Relaxed structures: GeSSe

Sheets with different numbers of (100) layers were taken from layered GeSSe, stacked as in the bulk. Indices refer to the conventional cell of the ordered crystal (P21/c). Each sheet stands free in vacuum, and its atoms and in-plane lattice relaxed.

GeSSe (P21/c), relaxed in HSE06+D3 (VASP):
{"group": "P2_1/c", "cell": {"a": 6.511, "b": 8.499, "c": 6.051, "beta": 101.44}, "sites": [["Ge", "4e", 0.1232, 0.1394, 0.1214], ["S", "4e", 0.2474, 0.1442, 0.4908], ["Se", "4e", 0.2408, 0.6059, 0.5093]]}

GeSSe (P21/c), relaxed in r2SCAN+D3(BJ) (VASP):
{"group": "P2_1/c", "cell": {"a": 6.226, "b": 8.402, "c": 5.995, "beta": 100.39}, "sites": [["Ge", "4e", 0.1272, 0.1389, 0.1285], ["S", "4e", 0.2538, 0.1383, 0.4999], ["Se", "4e", 0.2522, 0.6081, 0.5081]]}

A sheet of GeSSe (P21/c), 1 layer, relaxed in HSE06+D3 (VASP):
12
Lattice="6.0779 0 0 0 8.4255 0 0 0 16.1449" pbc="T T F"
S 0.421 5.433 6.441
S 3.46 7.206 6.441
Se 0.29 0.914 6.551
Se 3.329 3.299 6.551
Ge 2.486 5.392 7.263
Ge 5.525 7.246 7.263
Ge 0.553 1.179 8.882
Ge 3.592 3.034 8.882
Se 2.749 5.126 9.594
Se 5.788 7.512 9.594
S 2.618 1.22 9.703
S 5.657 2.993 9.703

A sheet of GeSSe (P21/c), 1 layer, relaxed in rev-vdW-DF2 (Quantum ESPRESSO):
12
Lattice="6.0872 0 0 0 8.2509 0 0 0 16.1449" pbc="T T F"
S 0.346 5.24 6.412
S 3.39 7.136 6.412
Se 0.314 0.949 6.543
Se 3.357 3.177 6.543
Ge 2.437 5.276 7.234
Ge 5.481 7.1 7.234
Ge 0.606 1.151 8.911
Ge 3.65 2.975 8.911
Se 2.73 5.074 9.602
Se 5.773 7.302 9.602
S 2.698 1.115 9.733
S 5.741 3.011 9.733

A sheet of GeSSe (P21/c), 1 layer, relaxed in r2SCAN+D3(BJ) (VASP):
12
Lattice="6.0585 0 0 0 8.272 0 0 0 16.1449" pbc="T T F"
S 0.37 5.286 6.438
S 3.4 7.122 6.438
Se 0.294 0.928 6.553
Se 3.323 3.208 6.553
Ge 2.44 5.292 7.254
Ge 5.47 7.116 7.254
Ge 0.589 1.156 8.89
Ge 3.618 2.98 8.89
Se 2.735 5.064 9.592
Se 5.765 7.344 9.592
S 2.659 1.15 9.707
S 5.688 2.986 9.707

A sheet of GeSSe (P21/c), 2 layers, relaxed in HSE06+D3 (VASP):
24
Lattice="6.0562 0 0 0 8.4154 0 0 0 22.2281" pbc="T T F"
S 0.44 5.418 6.274
S 3.468 7.205 6.274
Se 0.33 0.911 6.366
Se 3.358 3.297 6.366
Ge 2.505 5.381 7.089
Ge 5.533 7.242 7.089
Ge 0.623 1.175 8.693
Ge 3.651 3.033 8.693
Se 2.806 5.12 9.417
Se 5.834 7.503 9.417
S 2.692 1.205 9.501
S 5.72 3.003 9.501
S 5.285 5.413 12.727
S 2.256 7.21 12.727
Se 5.171 0.912 12.811
Se 2.143 3.296 12.811
Ge 1.298 5.382 13.535
Ge 4.326 7.241 13.535
Ge 5.472 1.174 15.139
Ge 2.444 3.034 15.139
Se 1.591 5.118 15.862
Se 4.619 7.505 15.862
S 1.481 1.21 15.954
S 4.509 2.997 15.954

A sheet of GeSSe (P21/c), 2 layers, relaxed in rev-vdW-DF2 (Quantum ESPRESSO):
24
Lattice="6.0471 0 0 0 8.3586 0 0 0 22.2281" pbc="T T F"
Se 0.3 0.925 6.5
Se 3.323 3.254 6.5
S 0.321 5.313 6.456
S 3.344 7.225 6.456
Ge 2.418 5.342 7.259
Ge 5.442 7.196 7.259
Ge 0.675 1.163 8.851
Ge 3.698 3.016 8.851
S 2.783 1.12 9.639
S 5.806 3.059 9.639
Se 2.801 5.106 9.618
Se 5.824 7.432 9.618
Se 5.164 0.927 12.61
Se 2.141 3.252 12.61
S 5.182 5.299 12.589
S 2.159 7.239 12.589
Ge 1.243 5.343 13.377
Ge 4.267 7.195 13.377
Ge 5.547 1.163 14.969
Ge 2.523 3.017 14.969
Se 1.618 5.105 15.728
Se 4.642 7.433 15.728
S 1.597 1.134 15.772
S 4.621 3.045 15.772

A sheet of GeSSe (P21/c), 2 layers, relaxed in r2SCAN+D3(BJ) (VASP):
24
Lattice="6.0189 0 0 0 8.3658 0 0 0 22.2281" pbc="T T F"
S 0.363 5.351 6.445
S 3.372 7.197 6.445
Se 0.298 0.914 6.498
Se 3.307 3.269 6.498
Ge 2.438 5.346 7.243
Ge 5.447 7.202 7.243
Ge 0.654 1.166 8.824
Ge 3.664 3.017 8.824
S 2.737 1.156 9.607
S 5.747 3.027 9.607
Se 2.799 5.096 9.573
Se 5.809 7.453 9.573
S 5.191 5.339 12.621
S 2.181 7.21 12.621
Se 5.129 0.913 12.655
Se 2.119 3.27 12.655
Ge 1.255 5.349 13.404
Ge 4.264 7.2 13.404
Ge 5.49 1.163 14.985
Ge 2.48 3.02 14.985
Se 1.611 5.097 15.73
Se 4.621 7.452 15.73
S 1.546 1.169 15.784
S 4.555 3.014 15.784
